Relaxed structures from a DFT study of S on C's site at the C core of the basal 90° Shockley partial in SiC (P63mc)

They can include metastable forms and reference structures, such as a clean host or a free molecule. Learned potentials proposed many of the starting structures, and made any amorphous part.

The defect in the dipole's cell (C447SSi448, charge +2), relaxed in r2SCAN:
896
Lattice="19.5527 -20.1928 -1.5565 17.7566 20.1928 1.5522 0 0 12.3107" pbc="T T T"
C 8.892 -5.506 -0.066
C 17.577 -17.965 -0.014
Si 19.364 -17.339 -0.009
C 19.454 -15.448 -0.01
Si 15.937 -14.795 -0.011
Si 21.238 -14.819 -0.011
C 15.97 -12.905 -0.011
C 21.283 -12.92 -0.013
Si 14.206 -12.277 -0.012
Si 19.51 -12.286 -0.012
Si 24.85 -12.303 -0.019
C 14.206 -10.403 -0.013
C 19.521 -10.395 -0.011
C 24.865 -10.396 -0.014
Si 12.432 -9.797 -0.015
Si 17.744 -9.766 -0.011
Si 23.083 -9.752 -0.012
Si 28.433 -9.756 -0.015
C 12.415 -7.92 -0.021
C 17.722 -7.873 -0.01
C 23.077 -7.843 -0.009
C 28.442 -7.83 -0.008
Si 8.884 -7.365 -0.037
Si 14.177 -7.289 -0.013
Si 19.492 -7.241 -0.009
Si 24.858 -7.195 -0.008
Si 30.234 -7.203 -0.017
C 14.136 -5.409 -0.01
C 19.439 -5.351 -0.008
C 24.83 -5.285 -0.003
C 30.26 -5.287 -0.021
Si 10.651 -4.898 -0.023
Si 5.396 -4.828 -0.029
Si 15.884 -4.753 -0.008
Si 21.205 -4.706 -0.009
Si 32.08 -4.688 -0.011
Si 26.619 -4.616 0.031
C 10.657 -3.058 -0.015
C 5.479 -2.935 -0.028
C 15.784 -2.861 -0.001
C 21.088 -2.811 -0.011
C 32.163 -2.783 -0.016
Si 14.009 -2.265 -0.002
Si 3.772 -2.244 0.004
Si 19.272 -2.198 -0.006
Si 24.643 -2.115 0.012
Si 30.373 -2.107 -0.028
C 13.819 -0.374 0.022
C 19.059 -0.313 -0.003
C 36.008 -0.303 -0.006
Si 12.059 0.216 0.041
C 26.564 -2.683 0.092
C 4.028 -0.345 0.06
Si 5.856 0.271 0.058
Si 27.17 0.538 0.371
Si 9.596 0.355 0.955
Si 8.02 -4.908 1.443
C 8.063 -3.028 1.363
Si 25.079 0.535 1.404
C 8.982 2.123 1.393
C 20.229 -17.98 1.533
Si 22.029 -17.356 1.537
C 22.118 -15.464 1.529
C 16.806 -15.432 1.527
Si 18.581 -14.806 1.527
Si 23.913 -14.843 1.522
C 13.326 -12.882 1.528
C 18.623 -12.912 1.527
C 23.953 -12.936 1.522
Si 16.856 -12.282 1.526
Si 22.175 -12.291 1.525
C 11.55 -10.411 1.526
C 16.861 -10.398 1.527
C 22.191 -10.393 1.527
C 27.54 -10.406 1.523
Si 9.774 -9.813 1.524
Si 15.086 -9.779 1.527
Si 20.408 -9.76 1.528
Si 25.76 -9.75 1.525
C 9.766 -7.942 1.511
C 15.065 -7.894 1.526
C 20.392 -7.861 1.529
C 25.762 -7.83 1.53
Si 11.536 -7.34 1.522
Si 16.828 -7.259 1.529
Si 22.168 -7.224 1.53
Si 27.549 -7.184 1.535
C 6.25 -5.458 1.515
C 11.518 -5.473 1.522
C 16.776 -5.372 1.532
C 22.12 -5.33 1.531
C 27.557 -5.267 1.547
Si 13.254 -4.795 1.527
Si 18.532 -4.727 1.532
Si 23.894 -4.674 1.534
Si 29.384 -4.654 1.533
C 2.886 -2.871 1.541
C 13.175 -2.898 1.537
C 18.417 -2.833 1.534
C 23.777 -2.781 1.536
C 29.454 -2.758 1.533
Si 6.33 -2.413 1.519
Si 11.413 -2.323 1.509
Si 16.62 -2.219 1.541
Si 21.942 -2.174 1.533
Si 33.114 -2.173 1.527
C 21.694 -0.292 1.53
C 33.359 -0.28 1.501
Si 19.899 0.328 1.54
Si 35.156 0.337 1.524
Si 29.925 0.395 1.524
C 14.383 2.176 1.55
C 19.726 2.221 1.542
Si 5.165 2.81 1.54
Si 10.778 2.796 1.521
Si 16.162 2.824 1.545
Si 21.471 2.865 1.54
Si 31.856 2.894 1.544
C 5.246 4.701 1.536
C 10.692 4.676 1.53
C 16.068 4.712 1.542
C 21.396 4.75 1.545
C 31.921 4.78 1.543
Si 7.05 5.319 1.508
Si 12.479 5.328 1.54
Si 17.841 5.356 1.542
Si 28.426 5.456 1.548
C 7.077 7.232 1.528
C 12.445 7.231 1.541
C 17.798 7.251 1.543
C 23.118 7.283 1.547
C 28.426 7.322 1.543
Si 10.656 7.861 1.537
Si 16.014 7.871 1.543
Si 21.341 7.885 1.544
Si 26.651 7.912 1.548
C 10.658 9.774 1.542
C 16.006 9.765 1.544
C 21.328 9.765 1.542
C 26.644 9.777 1.538
Si 14.229 10.405 1.544
Si 19.556 10.393 1.543
Si 24.867 10.378 1.54
C 14.251 12.309 1.547
C 19.569 12.286 1.544
C 24.866 12.25 1.535
Si 16.038 12.929 1.546
Si 21.342 12.892 1.541
C 16.094 14.824 1.549
C 21.383 14.778 1.542
Si 17.886 15.448 1.549
Si 27.661 -2.092 1.608
C 11.178 -0.422 1.57
C 1.337 -0.317 1.55
C 16.399 -0.332 1.559
Si 3.129 0.308 1.564
Si 14.589 0.285 1.585
C 3.348 2.195 1.551
C 30.082 2.289 1.558
C 24.911 2.387 1.552
Si 26.662 2.991 1.602
C 26.665 4.847 1.574
Si 23.148 5.403 1.551
C 18.003 17.346 1.555
Si 16.25 17.994 1.552
C 6.582 -0.529 1.709
C 28.155 -0.239 1.737
S 8.254 -0.475 2.408
Si 8.855 -2.624 2.95
Si 8.883 -7.353 3.045
C 8.881 -5.472 3.021
Si 24.684 -2.119 3.044
C 24.411 -0.236 3.001
C 30.819 -0.249 3.015
Si 22.557 0.36 3.049
Si 7.929 2.738 2.979
C 7.955 4.642 3.026
C 17.573 -17.964 3.066
Si 19.36 -17.338 3.069
C 19.451 -15.447 3.067
Si 15.948 -14.782 3.067
Si 21.236 -14.818 3.066
C 15.977 -12.897 3.067
C 21.282 -12.919 3.064
Si 14.209 -12.279 3.068
Si 19.509 -12.286 3.066
Si 24.852 -12.304 3.058
C 14.208 -10.405 3.067
C 19.521 -10.395 3.067
C 24.867 -10.397 3.064
Si 12.435 -9.801 3.064
Si 17.742 -9.767 3.067
Si 23.084 -9.753 3.066
Si 28.433 -9.755 3.065
C 12.421 -7.929 3.059
C 17.721 -7.874 3.068
C 23.077 -7.844 3.068
C 28.442 -7.829 3.074
Si 14.178 -7.289 3.063
Si 19.491 -7.242 3.068
Si 24.859 -7.196 3.068
Si 30.234 -7.203 3.076
C 14.136 -5.408 3.064
C 19.437 -5.352 3.071
C 24.832 -5.288 3.069
C 30.262 -5.288 3.084
Si 10.649 -4.878 3.05
Si 5.399 -4.834 3.07
Si 15.881 -4.749 3.07
Si 21.202 -4.707 3.07
Si 32.086 -4.696 3.074
Si 26.622 -4.619 3.076
C 10.619 -2.969 3.055
C 5.489 -2.944 3.081
C 15.773 -2.853 3.077
C 21.082 -2.815 3.071
C 32.182 -2.802 3.079
C 26.572 -2.687 3.079
Si 3.766 -2.254 3.085
Si 13.989 -2.25 3.085
Si 19.269 -2.199 3.074
Si 30.411 -2.111 3.07
C 3.948 -0.351 3.117
C 13.697 -0.366 3.138
C 19.049 -0.315 3.073
C 35.997 -0.302 3.075
Si 0.492 0.323 3.094
Si 17.256 0.312 3.086
Si 32.561 0.361 3.052
C 6.061 2.133 3.066
C 11.659 2.126 3.088
C 17.071 2.204 3.082
C 22.355 2.247 3.081
C 32.709 2.255 3.076
C 27.526 2.377 3.148
Si 13.465 2.79 3.091
Si 18.829 2.844 3.079
Si 24.072 2.929 3.101
Si 34.482 2.872 3.076
Si 29.276 2.998 3.093
C 13.378 4.684 3.081
C 18.741 4.731 3.081
C 24.03 4.802 3.101
C 29.3 4.851 3.083
Si 9.762 5.292 3.067
Si 15.163 5.339 3.083
Si 20.502 5.373 3.082
Si 25.783 5.443 3.107
Si 31.069 5.435 3.082
C 9.758 7.212 3.076
C 15.122 7.24 3.082
C 20.462 7.262 3.083
C 25.769 7.312 3.091
Si 7.977 7.872 3.07
Si 13.336 7.867 3.082
Si 18.683 7.877 3.082
Si 23.993 7.901 3.086
Si 29.311 7.915 3.082
C 13.332 9.769 3.083
C 18.671 9.765 3.082
C 23.983 9.77 3.08
Si 11.554 10.423 3.082
Si 16.898 10.399 3.083
Si 22.209 10.385 3.081
C 11.568 12.345 3.085
C 16.917 12.297 3.084
C 22.214 12.269 3.08
Si 18.696 12.915 3.084
Si 23.986 12.856 3.073
Si 13.365 12.953 3.084
C 18.751 14.807 3.087
C 13.411 14.852 3.085
Si 20.531 15.422 3.084
Si 15.219 15.467 3.087
C 15.327 17.366 3.089
Si 18.901 17.978 3.094
Si 11.831 0.229 3.182
Si 5.696 0.272 3.174
Si 27.875 0.565 3.443
C 8.051 -3.028 4.529
Si 29.968 0.541 4.472
C 8.791 2.121 4.53
C 20.227 -17.977 4.607
Si 22.027 -17.352 4.612
C 22.117 -15.461 4.603
C 16.803 -15.434 4.606
Si 18.58 -14.807 4.607
Si 23.912 -14.84 4.599
C 13.323 -12.889 4.607
C 18.623 -12.912 4.606
C 23.952 -12.934 4.597
Si 16.856 -12.281 4.607
Si 22.175 -12.29 4.602
C 11.55 -10.411 4.604
C 16.86 -10.397 4.606
C 22.191 -10.392 4.604
C 27.539 -10.407 4.6
Si 9.774 -9.815 4.599
Si 15.086 -9.777 4.605
Si 20.409 -9.759 4.605
Si 25.76 -9.748 4.603
C 9.767 -7.945 4.585
C 15.064 -7.892 4.604
C 20.394 -7.859 4.607
C 25.761 -7.828 4.608
Si 11.535 -7.338 4.593
Si 16.828 -7.258 4.606
Si 22.171 -7.221 4.607
Si 27.544 -7.175 4.613
C 6.252 -5.47 4.601
C 11.516 -5.469 4.589
C 16.774 -5.371 4.609
C 22.127 -5.324 4.608
C 27.535 -5.243 4.626
Si 8.014 -4.908 4.577
Si 13.26 -4.805 4.606
Si 18.531 -4.727 4.609
Si 23.905 -4.667 4.607
Si 29.338 -4.603 4.609
C 2.886 -2.867 4.624
C 13.189 -2.919 4.614
C 18.414 -2.834 4.612
C 23.811 -2.765 4.599
C 29.337 -2.63 4.605
Si 11.433 -2.371 4.64
Si 6.366 -2.314 4.617
Si 16.619 -2.218 4.616
Si 21.953 -2.172 4.603
Si 33.124 -2.174 4.609
C 1.35 -0.317 4.643
C 16.407 -0.331 4.622
C 21.695 -0.292 4.579
C 33.359 -0.282 4.607
Si 8.309 0.331 4.563
Si 14.604 0.288 4.639
Si 19.897 0.328 4.601
Si 35.153 0.338 4.617
Si 25.12 0.387 4.6
C 3.363 2.19 4.635
C 14.399 2.18 4.623
C 19.721 2.22 4.616
C 24.958 2.285 4.633
C 30.14 2.391 4.621
Si 10.707 2.709 4.612
Si 5.188 2.798 4.635
Si 16.169 2.827 4.621
Si 21.465 2.865 4.617
Si 31.89 2.937 4.617
C 10.656 4.627 4.613
C 5.254 4.692 4.616
C 16.073 4.715 4.62
C 21.393 4.751 4.621
C 26.662 4.834 4.649
C 31.94 4.809 4.619
Si 7.058 5.308 4.591
Si 12.46 5.306 4.618
Si 17.844 5.358 4.62
Si 23.141 5.415 4.627
Si 28.426 5.446 4.631
C 7.08 7.226 4.604
C 12.436 7.219 4.618
C 17.799 7.252 4.621
C 23.114 7.291 4.624
C 28.426 7.316 4.623
Si 10.654 7.863 4.615
Si 16.016 7.872 4.62
Si 21.339 7.888 4.622
Si 26.651 7.911 4.627
C 10.658 9.775 4.619
C 16.007 9.766 4.621
C 21.326 9.766 4.62
C 26.644 9.775 4.616
Si 14.23 10.407 4.621
Si 19.555 10.394 4.621
Si 24.868 10.379 4.617
C 14.25 12.313 4.623
C 19.569 12.286 4.622
C 24.867 12.255 4.612
Si 16.038 12.93 4.624
Si 21.341 12.891 4.621
C 16.094 14.825 4.626
C 21.384 14.777 4.622
Si 17.886 15.449 4.627
C 18.001 17.349 4.633
Si 16.247 17.995 4.63
Si 27.38 -2.063 4.674
C 6.589 -0.394 4.686
Si 3.152 0.303 4.675
Si 26.669 2.972 4.676
C 11.022 -0.538 4.837
C 26.894 -0.232 4.799
C 9.499 -0.572 5.55
Si 8.982 -2.402 6
C 17.577 -17.964 6.141
Si 19.363 -17.339 6.146
C 19.453 -15.448 6.145
Si 15.937 -14.795 6.144
Si 21.237 -14.818 6.144
C 15.97 -12.905 6.144
C 21.283 -12.919 6.142
Si 14.206 -12.278 6.144
Si 19.51 -12.285 6.143
Si 24.849 -12.3 6.136
C 14.206 -10.403 6.143
C 19.521 -10.395 6.144
C 24.865 -10.394 6.141
Si 12.432 -9.797 6.143
Si 17.743 -9.766 6.144
Si 23.083 -9.751 6.143
Si 28.433 -9.755 6.14
C 12.415 -7.921 6.139
C 17.722 -7.873 6.145
C 23.076 -7.843 6.146
C 28.442 -7.829 6.147
Si 8.885 -7.368 6.125
Si 14.176 -7.288 6.144
Si 19.492 -7.241 6.146
Si 24.858 -7.195 6.147
Si 30.234 -7.203 6.139
C 8.894 -5.513 6.101
C 14.134 -5.408 6.147
C 19.438 -5.35 6.147
C 30.26 -5.287 6.135
Si 10.651 -4.9 6.141
Si 5.401 -4.822 6.139
Si 15.882 -4.751 6.149
Si 21.204 -4.705 6.146
Si 32.079 -4.688 6.144
C 10.657 -3.063 6.149
C 5.488 -2.927 6.138
C 21.088 -2.81 6.144
C 32.162 -2.783 6.139
Si 19.272 -2.198 6.149
Si 30.373 -2.107 6.127
C 24.234 -0.261 6.104
C 30.641 -0.216 6.079
Si 22.492 0.351 6.129
Si 32.493 0.372 6.124
C 11.692 2.122 6.144
Si 7.939 2.767 6.126
C 7.955 4.664 6.133
Si 9.763 5.298 6.149
Si 7.977 7.872 6.148
C 24.83 -5.285 6.152
Si 26.619 -4.616 6.187
C 15.779 -2.858 6.156
C 26.564 -2.683 6.247
Si 14.001 -2.256 6.16
Si 3.779 -2.242 6.168
Si 24.644 -2.115 6.167
C 13.788 -0.367 6.181
C 4.047 -0.345 6.226
C 19.058 -0.312 6.151
C 36.007 -0.303 6.15
Si 12.003 0.232 6.226
Si 0.487 0.325 6.169
Si 17.249 0.312 6.164
C 6.095 2.146 6.188
C 17.07 2.204 6.162
C 22.346 2.246 6.152
C 32.697 2.257 6.155
C 27.514 2.355 6.227
Si 13.476 2.8 6.154
Si 18.83 2.842 6.158
Si 24.066 2.933 6.155
Si 29.267 2.947 6.176
Si 34.477 2.869 6.158
C 13.383 4.69 6.156
C 18.741 4.729 6.16
C 24.028 4.803 6.159
C 29.293 4.82 6.169
Si 15.165 5.342 6.157
Si 20.503 5.372 6.161
Si 25.782 5.441 6.181
Si 31.063 5.424 6.16
C 9.759 7.216 6.153
C 15.124 7.241 6.158
C 20.463 7.262 6.161
C 25.769 7.31 6.167
Si 13.337 7.865 6.157
Si 18.684 7.878 6.16
Si 23.993 7.9 6.163
Si 29.311 7.917 6.16
C 13.334 9.767 6.158
C 18.671 9.765 6.16
C 23.983 9.77 6.157
Si 11.556 10.419 6.159
Si 16.897 10.399 6.161
Si 22.209 10.384 6.159
C 11.574 12.333 6.163
C 16.917 12.298 6.162
C 22.214 12.267 6.158
Si 18.696 12.916 6.162
Si 23.986 12.851 6.155
Si 13.368 12.95 6.164
C 13.417 14.848 6.168
C 18.75 14.808 6.164
Si 20.531 15.425 6.165
Si 15.222 15.466 6.166
C 15.333 17.364 6.169
Si 18.902 17.979 6.176
Si 5.902 0.252 6.298
Si 27.17 0.538 6.526
Si 9.425 0.216 7.399
C 8.068 -3.032 7.526
Si 8.027 -4.888 7.619
Si 25.079 0.535 7.559
C 8.97 2.104 7.576
C 20.227 -17.979 7.687
Si 22.028 -17.355 7.69
C 22.116 -15.463 7.684
C 16.805 -15.432 7.682
Si 18.581 -14.806 7.682
Si 23.911 -14.841 7.676
C 13.326 -12.883 7.683
C 18.623 -12.911 7.682
C 23.952 -12.934 7.677
Si 16.856 -12.282 7.682
Si 22.175 -12.29 7.681
C 11.55 -10.412 7.682
C 16.861 -10.398 7.682
C 22.191 -10.392 7.682
C 27.54 -10.404 7.679
Si 9.774 -9.814 7.681
Si 15.087 -9.779 7.682
Si 20.408 -9.76 7.683
Si 25.759 -9.749 7.681
C 9.767 -7.946 7.669
C 15.066 -7.895 7.681
C 20.392 -7.861 7.684
C 25.762 -7.83 7.685
Si 11.534 -7.334 7.683
Si 16.828 -7.259 7.684
Si 22.168 -7.223 7.685
Si 27.549 -7.184 7.69
C 6.255 -5.458 7.672
C 11.513 -5.468 7.686
C 16.776 -5.372 7.686
C 22.12 -5.33 7.686
C 27.557 -5.267 7.702
Si 13.25 -4.793 7.685
Si 18.532 -4.727 7.686
Si 23.894 -4.674 7.689
Si 29.384 -4.654 7.688
C 2.886 -2.872 7.697
C 13.173 -2.898 7.697
C 18.417 -2.833 7.689
C 23.777 -2.781 7.691
C 29.454 -2.758 7.689
Si 6.367 -2.363 7.684
Si 11.409 -2.316 7.686
Si 16.62 -2.218 7.695
Si 21.942 -2.174 7.688
Si 33.113 -2.173 7.683
C 11.167 -0.421 7.749
C 1.341 -0.317 7.706
C 16.398 -0.331 7.711
C 21.694 -0.292 7.685
C 33.358 -0.28 7.656
Si 3.139 0.306 7.725
Si 14.586 0.286 7.734
Si 19.899 0.329 7.694
Si 35.154 0.337 7.679
Si 29.925 0.395 7.68
C 3.348 2.196 7.706
C 14.386 2.178 7.705
C 19.726 2.221 7.697
C 30.082 2.288 7.714
C 24.91 2.387 7.707
Si 5.168 2.808 7.704
Si 10.761 2.77 7.673
Si 16.161 2.824 7.7
Si 21.471 2.865 7.695
Si 31.856 2.894 7.699
C 5.245 4.703 7.692
C 10.689 4.665 7.687
C 16.069 4.713 7.698
C 21.396 4.75 7.7
C 26.665 4.847 7.729
C 31.921 4.78 7.698
Si 7.048 5.327 7.67
Si 12.475 5.324 7.695
Si 17.842 5.356 7.698
Si 23.148 5.403 7.706
Si 28.426 5.456 7.703
C 7.075 7.238 7.684
C 12.444 7.229 7.696
C 17.798 7.251 7.699
C 23.118 7.283 7.703
C 28.426 7.322 7.698
Si 10.657 7.862 7.694
Si 16.015 7.872 7.698
Si 21.341 7.885 7.7
Si 26.651 7.912 7.704
C 10.658 9.775 7.697
C 16.006 9.765 7.699
C 21.328 9.764 7.698
C 26.644 9.776 7.694
Si 14.229 10.404 7.699
Si 19.556 10.394 7.699
Si 24.867 10.376 7.696
C 24.866 12.248 7.692
C 14.251 12.309 7.702
C 19.57 12.286 7.7
Si 16.038 12.929 7.702
Si 21.343 12.893 7.698
C 16.094 14.824 7.705
C 21.386 14.779 7.699
Si 17.886 15.448 7.705
C 18.002 17.346 7.711
Si 16.25 17.994 7.708
Si 27.661 -2.092 7.763
Si 26.662 2.991 7.757
C 6.741 -0.524 7.909
C 28.155 -0.239 7.893
C 8.268 -0.528 8.622
Si 8.811 -2.361 9.063
Si 7.933 2.738 9.129
C 17.573 -17.964 9.221
Si 19.36 -17.338 9.224
C 19.451 -15.447 9.222
Si 15.948 -14.782 9.222
Si 21.235 -14.818 9.221
C 15.977 -12.897 9.222
C 21.281 -12.918 9.22
Si 14.209 -12.279 9.223
Si 19.509 -12.286 9.221
Si 24.852 -12.303 9.213
C 14.208 -10.405 9.222
C 19.521 -10.395 9.222
C 24.866 -10.396 9.219
Si 12.434 -9.8 9.22
Si 17.743 -9.767 9.222
Si 23.083 -9.752 9.221
Si 28.433 -9.755 9.22
C 12.421 -7.929 9.215
C 17.722 -7.875 9.223
C 23.077 -7.844 9.223
C 28.442 -7.829 9.23
Si 8.883 -7.348 9.202
Si 14.179 -7.29 9.218
Si 19.492 -7.242 9.223
Si 24.859 -7.196 9.224
Si 30.234 -7.203 9.231
C 8.88 -5.481 9.178
C 14.138 -5.41 9.218
C 19.437 -5.352 9.226
C 24.832 -5.288 9.225
C 30.262 -5.288 9.24
Si 5.403 -4.824 9.22
Si 10.622 -4.84 9.204
Si 15.882 -4.75 9.225
Si 21.203 -4.707 9.225
Si 32.086 -4.696 9.23
Si 26.622 -4.619 9.231
C 5.493 -2.941 9.228
C 10.576 -2.939 9.21
C 15.778 -2.855 9.231
C 21.083 -2.815 9.226
C 32.182 -2.802 9.234
C 26.572 -2.687 9.234
Si 13.995 -2.252 9.237
Si 3.777 -2.25 9.235
Si 19.27 -2.2 9.228
Si 24.684 -2.119 9.2
Si 30.411 -2.111 9.226
C 19.051 -0.315 9.226
C 35.996 -0.302 9.229
C 24.41 -0.236 9.156
C 30.818 -0.249 9.17
Si 0.491 0.323 9.246
Si 17.258 0.311 9.238
Si 22.556 0.36 9.204
Si 32.56 0.361 9.207
C 6.064 2.134 9.222
C 11.668 2.121 9.24
C 17.072 2.204 9.237
C 22.354 2.247 9.236
C 32.709 2.255 9.232
Si 13.464 2.789 9.243
Si 18.83 2.844 9.234
Si 34.481 2.872 9.232
Si 29.276 2.998 9.248
C 7.951 4.651 9.182
C 13.379 4.683 9.236
C 18.741 4.731 9.236
C 29.3 4.851 9.238
Si 9.759 5.29 9.22
Si 15.162 5.339 9.237
Si 20.502 5.373 9.238
Si 31.069 5.435 9.237
C 9.757 7.212 9.231
C 15.122 7.24 9.237
C 20.463 7.262 9.238
C 25.769 7.311 9.246
Si 7.977 7.874 9.226
Si 13.335 7.865 9.237
Si 18.684 7.878 9.237
Si 23.994 7.9 9.242
Si 29.311 7.915 9.238
C 13.332 9.768 9.239
C 18.671 9.765 9.238
C 23.983 9.769 9.236
Si 11.554 10.423 9.237
Si 16.898 10.399 9.238
Si 22.21 10.386 9.237
C 11.568 12.345 9.241
C 16.917 12.297 9.24
C 22.216 12.269 9.236
Si 18.696 12.916 9.24
Si 23.988 12.86 9.23
Si 13.365 12.953 9.24
C 18.751 14.807 9.242
C 13.411 14.852 9.241
Si 20.532 15.424 9.241
Si 15.218 15.467 9.243
C 15.326 17.366 9.244
Si 18.904 17.978 9.25
C 13.716 -0.367 9.29
C 3.968 -0.349 9.264
Si 5.754 0.246 9.295
Si 11.856 0.224 9.33
C 27.526 2.377 9.304
Si 24.071 2.929 9.257
C 24.03 4.801 9.256
Si 25.783 5.443 9.263
Si 27.875 0.565 9.598
Si 8.329 0.23 10.415
Si 29.968 0.541 10.628
C 9.768 -7.947 10.739
Si 11.533 -7.331 10.744
C 11.512 -5.46 10.737
Si 8.019 -4.875 10.71
C 8.057 -3.002 10.656
C 21.695 -0.293 10.735
C 8.788 2.089 10.654
Si 10.688 2.697 10.744
Si 7.056 5.31 10.741
C 20.227 -17.978 10.762
Si 22.026 -17.353 10.764
C 22.117 -15.462 10.759
C 16.804 -15.434 10.761
Si 18.58 -14.808 10.762
Si 23.912 -14.841 10.751
C 13.323 -12.89 10.762
C 18.623 -12.912 10.761
C 23.952 -12.935 10.753
Si 16.856 -12.281 10.762
Si 22.175 -12.29 10.758
C 11.55 -10.412 10.758
C 16.861 -10.398 10.762
C 22.191 -10.393 10.76
C 27.539 -10.407 10.756
Si 9.775 -9.814 10.754
Si 15.087 -9.778 10.76
Si 20.409 -9.759 10.761
Si 25.76 -9.749 10.758
C 15.065 -7.892 10.759
C 20.394 -7.859 10.762
C 25.761 -7.828 10.763
Si 16.828 -7.259 10.761
Si 22.171 -7.221 10.762
Si 27.544 -7.175 10.769
C 6.257 -5.463 10.751
C 16.776 -5.373 10.763
C 22.127 -5.324 10.764
C 27.535 -5.243 10.781
Si 13.259 -4.807 10.756
Si 18.532 -4.728 10.764
Si 23.905 -4.667 10.762
Si 29.338 -4.603 10.765
C 2.885 -2.867 10.774
C 13.194 -2.924 10.765
C 18.417 -2.834 10.767
C 23.811 -2.765 10.754
C 29.337 -2.63 10.761
Si 11.437 -2.379 10.769
Si 6.371 -2.303 10.759
Si 16.624 -2.22 10.77
Si 21.953 -2.172 10.758
Si 33.124 -2.174 10.764
Si 27.38 -2.063 10.829
C 6.595 -0.403 10.839
C 1.349 -0.317 10.793
C 16.418 -0.332 10.776
C 33.359 -0.282 10.762
Si 3.153 0.304 10.809
Si 14.621 0.287 10.786
Si 19.897 0.328 10.756
Si 35.153 0.338 10.772
Si 25.119 0.387 10.755
C 3.361 2.191 10.787
C 14.4 2.178 10.778
C 19.721 2.22 10.772
C 24.958 2.285 10.788
C 30.14 2.391 10.777
Si 5.186 2.798 10.774
Si 16.17 2.827 10.776
Si 21.465 2.865 10.773
Si 31.89 2.936 10.773
Si 26.668 2.972 10.831
C 10.654 4.622 10.765
C 5.252 4.694 10.769
C 16.073 4.714 10.775
C 21.393 4.751 10.776
C 26.662 4.834 10.805
C 31.94 4.809 10.774
Si 12.456 5.302 10.77
Si 17.844 5.357 10.775
Si 23.141 5.415 10.783
Si 28.426 5.446 10.787
C 7.079 7.228 10.76
C 12.436 7.217 10.774
C 17.799 7.252 10.776
C 23.114 7.291 10.78
C 28.426 7.315 10.779
Si 10.654 7.862 10.77
Si 16.015 7.872 10.775
Si 21.339 7.888 10.777
Si 26.651 7.91 10.782
C 10.658 9.775 10.774
C 16.006 9.765 10.777
C 21.326 9.767 10.776
C 26.644 9.773 10.772
Si 14.23 10.407 10.776
Si 19.555 10.394 10.777
Si 24.868 10.379 10.773
C 14.25 12.312 10.778
C 19.57 12.286 10.778
C 24.868 12.254 10.767
Si 16.038 12.93 10.779
Si 21.343 12.893 10.775
C 16.093 14.825 10.781
C 21.386 14.778 10.777
Si 17.886 15.449 10.781
C 18.001 17.349 10.787
Si 16.247 17.995 10.784
C 11.07 -0.543 10.963
C 26.894 -0.232 10.954
C 9.535 -0.541 11.583
Si 8.99 -2.387 12.11
C 30.641 -0.216 12.235
Si 7.937 2.75 12.227
C 24.234 -0.261 12.259
Si 0.488 0.325 12.321
Si 17.252 0.311 12.321
Si 22.492 0.351 12.285
Si 32.493 0.372 12.28
C 6.088 2.147 12.335
C 11.68 2.108 12.296
C 17.069 2.203 12.318
C 22.346 2.246 12.307
C 32.697 2.257 12.311
Si 13.478 2.796 12.308
Si 18.83 2.841 12.314
Si 24.066 2.933 12.31
Si 29.267 2.946 12.331
Si 34.477 2.868 12.313
C 7.953 4.654 12.279
C 13.38 4.685 12.311
C 18.741 4.729 12.315
C 24.027 4.803 12.314
C 29.293 4.82 12.324
Si 9.759 5.295 12.296
Si 15.165 5.34 12.311
Si 20.503 5.372 12.316
Si 25.782 5.441 12.336
Si 31.063 5.424 12.315
C 9.758 7.214 12.307
C 15.123 7.239 12.313
C 20.463 7.262 12.316
C 25.769 7.31 12.323
Si 7.977 7.871 12.302
Si 13.337 7.865 12.31
Si 18.683 7.877 12.315
Si 23.993 7.9 12.319
Si 29.311 7.916 12.315
C 13.334 9.767 12.313
C 18.671 9.765 12.315
C 23.983 9.77 12.313
Si 11.556 10.418 12.314
Si 16.897 10.399 12.316
Si 22.21 10.386 12.314
C 11.574 12.333 12.318
C 16.917 12.298 12.317
C 22.216 12.269 12.313
Si 18.696 12.916 12.317
Si 23.989 12.858 12.307
Si 13.368 12.95 12.319
C 13.417 14.848 12.323
C 18.75 14.808 12.319
Si 20.53 15.425 12.316
Si 15.222 15.466 12.321
C 15.334 17.364 12.324
Si 18.903 17.979 12.328
C 27.514 2.354 12.383
